Relaxed crystal structures

NaV3O7 (C2), relaxed in r2SCAN:
{"group": "C2", "cell": {"a": 7.14, "b": 8.291, "c": 4.774, "beta": 102.81}, "sites": [["Na", "2a", 0, 0, 0], ["V", "2a", 0, 0.6132, 0], ["V", "4c", 0.2084, 0.2665, 0.4167], ["O", "2b", 0, 0.1748, 0.5], ["O", "4c", 0.1215, 0.7854, 0.2735], ["O", "4c", 0.1435, 0.4451, 0.2536], ["O", "4c", 0.2183, 0.6379, 0.8146]]}

NaV3O7 (Pnma), relaxed in r2SCAN:
{"group": "Pnma", "cell": {"a": 9.973, "b": 10.433, "c": 5.262}, "sites": [["Na", "4c", 0.0764, 0.25, 0.2294], ["V", "4c", 0.2958, 0.25, 0.7391], ["V", "8d", 0.3105, 0.0197, 0.2427], ["O", "4c", 0.4558, 0.25, 0.7319], ["O", "8d", 0.4664, 0.0514, 0.2474], ["O", "8d", 0.2319, 0.119, 0.5043], ["O", "8d", 0.234, 0.119, 0.9778]]}

NaV3O7 (Pnma), relaxed in HSE06:
{"group": "Pnma", "cell": {"a": 10.71, "b": 10.375, "c": 5.261}, "sites": [["Na", "4c", 0.0709, 0.25, 0.1933], ["V", "4c", 0.2875, 0.25, 0.7164], ["V", "8d", 0.3062, 0.0235, 0.2228], ["O", "4c", 0.4347, 0.25, 0.7033], ["O", "8d", 0.448, 0.0621, 0.2329], ["O", "8d", 0.2252, 0.1162, 0.4844], ["O", "8d", 0.2292, 0.1169, 0.9565]]}

Sc3SbO7 (C2221), relaxed in r2SCAN:
{"group": "C222_1", "cell": {"a": 7.142, "b": 9.998, "c": 7.087}, "sites": [["Sc", "4a", 0.0268, 0, 0], ["Sc", "8c", 0.2326, 0.2635, 0.7545], ["Sb", "4a", 0.5009, 0, 0], ["O", "4b", 0, 0.1282, 0.25], ["O", "4b", 0, 0.5812, 0.25], ["O", "4b", 0, 0.857, 0.25], ["O", "8c", 0.1942, 0.3681, 0.0399], ["O", "8c", 0.2096, 0.3755, 0.4679]]}
